Relaxed point defects in BeCN2 (I-4m2)

Each is one defect in a periodic cell, named by the atoms that it adds and removes. Nearby atoms may have rearranged, and its site needn't be the most stable one. Unless it was free, the lattice is the bulk crystal's, which may come from another functional.

One interstitial Na atom (Be20C20N40Na, charge -1), loosely relaxed in r2SCAN:
81
Lattice="2.9701 2.9701 8.5706 7.4253 -4.4552 4.2853 5.9402 8.9103 0" pbc="T T T"
N 2.957 1.486 0.923
N 5.994 7.429 0.944
C 2.982 -1.481 2.134
C 2.969 1.481 2.147
C 5.95 2.141 2.11
C 5.96 3.738 2.11
Na 4.619 5.799 2.139
C 6.039 7.545 2.161
N 5.937 1.503 3.297
N 5.924 4.389 3.305
N 8.91 4.422 3.331
N 5.945 -1.518 3.364
N 2.971 1.48 3.369
N 8.893 1.487 3.363
N 5.974 7.53 3.384
N 8.918 7.457 3.357
Be 4.569 1.464 4.19
Be 7.286 1.508 4.215
Be 7.322 4.426 4.2
Be 4.469 -1.484 4.256
Be 7.41 -1.477 4.267
Be 1.517 1.505 4.305
Be 10.323 1.464 4.271
Be 4.587 4.342 4.278
Be 10.372 4.437 4.25
Be 7.459 7.452 4.302
N 7.413 5.945 5.123
N 10.376 5.918 5.123
N 7.419 -2.968 5.214
N 4.48 -0.027 5.196
N 7.389 -0.005 5.19
N 10.323 -0.044 5.199
N 4.426 2.927 5.238
N 7.438 2.977 5.238
N 10.37 2.956 5.225
N 7.455 8.931 5.273
C 7.382 5.94 6.346
C 10.431 5.934 6.346
C 7.445 -2.95 6.437
C 10.267 -0.09 6.425
C 7.405 0.014 6.41
C 10.403 8.888 6.415
C 4.45 2.944 6.454
C 7.438 2.991 6.458
C 10.344 3.025 6.452
C 7.442 8.908 6.498
N 7.42 0.033 7.636
N 10.344 -0.028 7.643
N 7.37 5.944 7.566
N 10.457 5.948 7.563
N 10.403 8.888 7.642
N 4.471 2.965 7.682
N 7.433 3.01 7.687
N 10.401 3.022 7.672
N 13.401 5.966 7.66
N 7.429 8.875 7.724
Be 5.931 5.905 8.529
Be 8.907 5.929 8.465
Be 11.88 5.967 8.55
Be 5.945 0.004 8.554
Be 8.879 0.051 8.587
Be 2.991 2.969 8.565
Be 5.96 2.979 8.574
Be 11.888 3.035 8.616
Be 8.998 8.735 8.617
Be 8.869 3.13 8.715
N 11.904 1.482 9.447
N 8.9 -1.452 9.499
N 5.954 1.474 9.484
N 8.915 1.535 9.494
N 11.888 4.492 9.491
N 8.91 4.61 9.473
N 8.929 7.265 9.486
N 11.887 7.439 9.458
C 8.918 -1.483 10.721
C 8.919 1.509 10.715
C 11.872 1.476 10.672
C 11.87 4.474 10.715
C 11.88 7.423 10.682
N 11.857 1.467 11.897
N 14.866 7.385 11.944

One interstitial Na atom (Be20C20N40Na, charge -3), loosely relaxed in r2SCAN:
81
Lattice="2.9701 2.9701 8.5706 7.4253 -4.4552 4.2853 5.9402 8.9103 0" pbc="T T T"
N 2.962 1.5 0.886
N 5.961 7.551 0.947
C 2.961 -1.471 2.132
C 2.971 1.486 2.111
C 5.952 2.147 2.092
C 5.96 3.746 2.115
C 5.96 8.144 2.126
Na 4.808 5.955 2.23
N 2.979 1.463 3.33
N 5.946 1.482 3.272
N 5.921 4.352 3.327
N 8.882 4.407 3.313
N 5.927 7.56 3.349
N 5.932 -1.557 3.387
N 8.903 1.47 3.388
N 8.893 7.454 3.353
Be 7.301 1.447 4.201
Be 4.561 1.455 4.163
Be 7.313 4.419 4.193
Be 10.368 4.43 4.226
Be 7.316 7.46 4.221
Be 10.359 1.483 4.264
Be 4.576 4.374 4.267
Be 10.38 7.415 4.263
Be 7.405 -1.65 4.39
N 7.388 5.932 5.113
N 10.352 5.906 5.114
N 7.414 -3.145 5.16
N 7.393 -0.07 5.197
N 4.477 -0.034 5.209
N 10.364 -0.028 5.188
N 4.401 2.921 5.165
N 7.438 2.944 5.243
N 10.365 2.966 5.226
N 7.46 8.936 5.286
C 10.425 5.943 6.337
C 7.38 5.951 6.333
C 7.415 -0.007 6.414
C 10.333 -0.033 6.412
C 4.471 2.931 6.38
C 13.385 5.286 6.374
C 10.397 8.901 6.431
C 7.446 2.982 6.462
C 10.335 3.035 6.453
C 7.453 8.925 6.505
N 10.381 0.043 7.631
N 7.43 0.099 7.635
N 4.515 2.944 7.601
N 13.403 5.943 7.555
N 7.38 5.977 7.557
N 10.46 5.986 7.552
N 7.447 3.026 7.691
N 10.386 3.05 7.672
N 7.439 8.913 7.739
N 10.401 8.931 7.656
Be 12.016 5.987 8.442
Be 5.958 0.032 8.548
Be 2.97 2.923 8.472
Be 5.93 5.919 8.518
Be 8.925 5.984 8.464
Be 14.764 5.951 8.467
Be 8.893 0.081 8.56
Be 5.95 2.988 8.554
Be 11.998 3.095 8.574
Be 8.898 3.143 8.708
Be 8.993 8.917 8.716
N 8.892 -1.432 9.403
N 11.919 7.467 9.441
N 5.949 1.498 9.48
N 11.908 1.493 9.469
N 8.926 1.553 9.517
N 11.856 4.53 9.516
N 8.906 4.634 9.451
N 8.937 7.303 9.505
C 8.869 -1.485 10.623
C 8.918 1.502 10.742
C 11.866 1.472 10.693
C 11.862 4.487 10.731
C 11.873 7.429 10.661
N 14.797 7.364 11.843
N 11.85 1.442 11.919

One interstitial Na atom (Be20C20N40Na, charge -2, atomic moments summing to 0.7 μB), loosely relaxed in r2SCAN:
81
Lattice="2.9701 2.9701 8.5706 7.4253 -4.4552 4.2853 5.9402 8.9103 0" pbc="T T T"
N 2.963 1.496 0.887
N 5.959 7.543 0.949
C 2.964 -1.475 2.127
C 2.97 1.484 2.111
C 5.949 2.181 2.083
C 5.963 3.749 2.1
C 5.965 8.149 2.105
Na 4.786 5.959 2.225
N 2.974 1.462 3.331
N 5.944 1.551 3.29
N 5.929 4.344 3.331
N 8.886 4.412 3.31
N 8.896 7.458 3.348
N 5.936 -1.53 3.382
N 8.903 1.473 3.389
N 5.934 7.588 3.357
Be 4.536 1.47 4.179
Be 7.322 1.464 4.218
Be 7.34 4.418 4.206
Be 10.372 4.434 4.221
Be 7.349 7.461 4.231
Be 4.442 -1.484 4.257
Be 10.355 1.48 4.271
Be 4.549 4.383 4.271
Be 7.406 -1.624 4.371
N 7.398 5.934 5.113
N 10.363 5.913 5.107
N 7.409 -3.121 5.183
N 7.391 -0.054 5.19
N 4.476 -0.019 5.201
N 10.361 -0.032 5.189
N 4.397 2.934 5.17
N 7.44 2.951 5.244
N 10.367 2.97 5.224
N 7.465 8.929 5.287
C 10.425 5.944 6.33
C 7.387 5.95 6.334
C 4.454 -0.001 6.423
C 7.414 -0.013 6.408
C 10.334 -0.04 6.413
C 4.47 2.941 6.386
C 13.38 5.248 6.359
C 7.45 2.981 6.463
C 10.336 3.04 6.451
C 7.454 8.924 6.509
N 10.452 5.98 7.547
N 10.386 0.036 7.632
N 7.431 0.055 7.632
N 4.513 2.951 7.606
N 13.394 5.84 7.59
N 7.387 5.975 7.558
N 10.396 8.929 7.649
N 7.451 3.02 7.691
N 10.39 3.05 7.671
N 7.437 8.916 7.74
Be 8.923 5.984 8.446
Be 5.952 0.023 8.544
Be 2.974 2.935 8.457
Be 5.931 5.917 8.515
Be 14.8 5.928 8.494
Be 11.966 5.969 8.47
Be 8.894 0.069 8.561
Be 5.954 2.983 8.556
Be 11.966 3.086 8.584
Be 8.899 3.134 8.702
Be 8.989 8.911 8.694
N 8.892 -1.448 9.406
N 11.911 7.453 9.437
N 5.949 1.489 9.475
N 8.923 1.546 9.51
N 11.909 1.496 9.463
N 11.848 4.521 9.518
N 8.904 4.632 9.465
N 8.937 7.315 9.506
C 8.876 -1.489 10.626
C 8.919 1.507 10.735
C 11.867 1.473 10.689
C 11.859 4.485 10.734
C 11.874 7.424 10.658
N 14.812 7.372 11.848
N 11.85 1.441 11.914

One interstitial Na atom (Be20C20N40Na, atomic moments summing to 0.6 μB), loosely relaxed in r2SCAN:
81
Lattice="2.9701 2.9701 8.5706 7.4253 -4.4552 4.2853 5.9402 8.9103 0" pbc="T T T"
N 2.969 1.476 0.896
N 5.999 7.456 0.902
C 2.992 -1.488 2.132
C 2.97 1.465 2.119
C 5.932 1.491 2.124
C 6.007 4.393 2.124
Na 4.344 6.042 2.123
C 6.063 7.519 2.126
N 5.952 -1.482 3.343
N 2.968 1.461 3.342
N 5.934 1.48 3.35
N 8.898 1.502 3.346
N 5.947 4.426 3.347
N 8.895 4.468 3.327
N 5.989 7.469 3.346
N 8.926 7.427 3.354
Be 4.474 -1.504 4.268
Be 7.427 -1.472 4.252
Be 1.481 1.482 4.27
Be 4.453 1.459 4.258
Be 7.409 1.497 4.269
Be 10.35 1.562 4.265
Be 4.446 4.393 4.304
Be 7.452 4.448 4.287
Be 10.389 4.431 4.267
Be 7.458 7.436 4.294
N 7.434 -2.952 5.175
N 4.465 -0.017 5.18
N 7.425 0.004 5.176
N 10.355 -0.043 5.186
N 4.446 2.935 5.192
N 7.4 2.969 5.19
N 10.403 2.999 5.188
N 7.427 5.941 5.184
N 10.406 5.934 5.165
N 7.435 8.916 5.219
C 7.431 -2.952 6.398
C 10.307 -0.129 6.407
C 4.476 -0.004 6.4
C 7.426 0.007 6.399
C 4.463 2.954 6.416
C 7.429 2.974 6.415
C 10.167 3.345 6.406
C 7.431 5.941 6.407
C 10.388 5.889 6.392
C 7.44 8.915 6.442
N 10.375 -0.064 7.629
N 7.433 0.01 7.621
N 10.394 2.943 7.621
N 4.474 2.978 7.636
N 7.432 2.971 7.638
N 7.43 5.946 7.631
N 13.373 5.948 7.621
N 10.406 5.988 7.62
N 10.427 8.93 7.623
N 7.445 8.914 7.668
Be 5.964 0.007 8.549
Be 8.961 2.977 8.528
Be 5.935 5.917 8.523
Be 8.934 5.922 8.519
Be 11.874 5.965 8.53
Be 8.976 8.926 8.511
Be 8.89 -0.001 8.566
Be 5.964 2.963 8.554
Be 11.802 3.022 8.551
N 11.886 1.467 9.436
N 8.9 -1.492 9.462
N 5.963 1.48 9.479
N 8.92 1.477 9.468
N 8.904 4.47 9.474
N 11.88 4.479 9.472
N 8.942 7.426 9.472
N 11.894 7.437 9.453
C 8.92 -1.487 10.686
C 8.92 1.482 10.69
C 11.885 1.475 10.662
C 11.876 4.475 10.693
C 11.877 7.438 10.677
N 11.882 1.485 11.886
N 14.871 7.429 11.907
Be 10.402 -1.452 12.822

One interstitial Na atom (Be39C39N78Na, charge +1), relaxed in r2SCAN:
157
Lattice="-10.3954 4.4552 -4.2853 -8.9103 0 8.5706 0 8.9103 8.5706" pbc="T T T"
C -7.405 2.969 -2.141
C -10.395 5.96 -2.141
N -7.408 2.97 -0.918
N -10.396 5.957 -0.918
Be -8.865 2.982 0.023
Be -5.922 2.967 -0.002
Be -8.907 5.947 0.001
Be -11.88 5.969 0
N -2.967 1.494 0.918
N -5.936 4.446 0.919
N -14.861 4.461 0.922
N -11.88 4.485 0.932
N -8.896 4.462 0.925
N -11.885 7.439 0.929
N -8.913 7.431 0.919
C -5.935 1.485 2.142
C -2.966 1.5 2.142
C -5.939 4.449 2.142
C -14.851 4.458 2.146
C -8.904 4.459 2.15
C -8.908 7.424 2.141
C -11.878 4.472 2.158
C -2.969 4.451 2.152
C -11.884 7.43 2.151
N -5.938 1.487 3.365
N -2.966 1.5 3.366
N -17.811 4.468 3.363
N -14.844 4.454 3.368
N -11.878 4.456 3.377
N -8.91 4.452 3.372
N -5.942 4.452 3.365
N -2.968 4.463 3.376
N -14.861 7.413 3.363
N -11.884 7.42 3.376
N -8.904 7.414 3.365
N -5.937 7.422 3.366
N -11.882 10.397 3.426
N -8.88 10.396 3.357
Be -10.322 10.398 4.242
Be -7.419 1.488 4.285
Be -4.459 1.492 4.282
Be -13.368 4.44 4.293
Be -10.387 4.442 4.293
Be -16.327 4.459 4.287
Be -7.422 4.454 4.288
Be -4.46 4.451 4.278
Be -1.492 4.468 4.298
Be -13.382 7.381 4.266
Be -10.386 7.382 4.265
Be -7.418 7.421 4.287
Be -4.462 7.427 4.286
Be -7.395 10.398 4.287
N -13.353 2.956 5.197
N -10.395 2.957 5.198
N -7.423 2.969 5.203
N -4.461 2.972 5.202
N -16.339 5.939 5.205
N -13.372 5.923 5.209
N -10.394 5.925 5.21
N -7.427 5.94 5.206
N -4.468 5.939 5.197
N -13.425 8.879 5.207
N -10.344 8.882 5.208
N -7.41 8.913 5.204
N -4.447 8.913 5.192
N -10.342 11.915 5.208
N -1.489 5.949 5.259
C -13.354 2.961 6.421
C -10.393 2.964 6.422
C -7.428 2.972 6.426
C -4.464 2.966 6.424
C -16.338 5.938 6.428
C -13.368 5.92 6.432
C -10.402 5.923 6.434
C -7.44 5.941 6.429
C -4.48 5.939 6.416
C -13.474 8.801 6.429
C -10.29 8.805 6.43
C -16.358 8.909 6.424
C -7.41 8.913 6.428
C -4.452 8.916 6.414
Na -11.88 10.396 6.426
C -13.47 11.986 6.428
C -10.287 11.989 6.43
C -1.488 5.946 6.48
N -13.354 2.97 7.644
N -10.393 2.974 7.645
N -7.432 2.976 7.649
N -4.489 5.938 7.642
N -16.354 8.905 7.648
N -4.453 8.919 7.638
N -16.338 5.936 7.651
N -13.367 5.924 7.655
N -10.406 5.928 7.657
N -7.447 5.941 7.652
N -13.395 8.854 7.651
N -10.366 8.857 7.652
N -7.414 8.91 7.651
N -1.48 8.917 7.651
N -13.393 11.931 7.65
N -10.362 11.933 7.652
Be -8.898 0.047 8.548
Be -3.049 5.94 8.527
Be -2.975 8.95 8.545
Be -11.875 2.974 8.567
Be -8.913 2.985 8.569
Be -5.954 2.965 8.569
Be -14.858 5.925 8.572
Be -11.887 5.912 8.577
Be -8.92 5.937 8.579
Be -5.976 5.941 8.571
Be -11.882 8.837 8.619
Be -17.836 8.908 8.566
Be -14.897 8.897 8.591
Be -8.87 8.902 8.597
Be -5.933 8.916 8.569
Be -14.894 11.891 8.591
Be -11.879 11.953 8.618
N -11.881 10.396 9.438
N -8.908 1.502 9.491
N -11.884 4.444 9.5
N -8.917 4.459 9.501
N -5.961 4.456 9.487
N -14.865 7.415 9.49
N -11.887 7.398 9.511
N -8.904 7.424 9.506
N -5.952 7.427 9.488
N -3.023 7.455 9.491
N -17.819 10.399 9.483
N -14.856 10.394 9.482
N -8.899 10.398 9.486
N -5.931 10.394 9.489
C -8.923 4.461 10.723
C -14.855 7.417 10.714
C -11.88 7.406 10.737
C -8.917 7.422 10.729
C -5.957 7.427 10.711
C -17.803 10.397 10.702
C -14.844 10.394 10.707
C -11.875 10.396 10.669
C -8.901 10.398 10.711
N -8.926 4.465 11.947
N -5.956 7.428 11.934
N -14.834 10.395 11.928
N -11.871 10.394 11.889
N -8.903 10.397 11.933
N -11.877 7.414 11.956
N -8.924 7.421 11.952
Be -13.353 10.394 12.845
Be -10.389 10.396 12.844
Be -10.396 7.429 12.877
Be -7.437 7.434 12.854
N -10.398 8.92 13.774
N -7.424 8.912 13.773
N -16.319 11.88 13.776
C -10.393 8.92 14.997
C -7.419 8.917 14.995
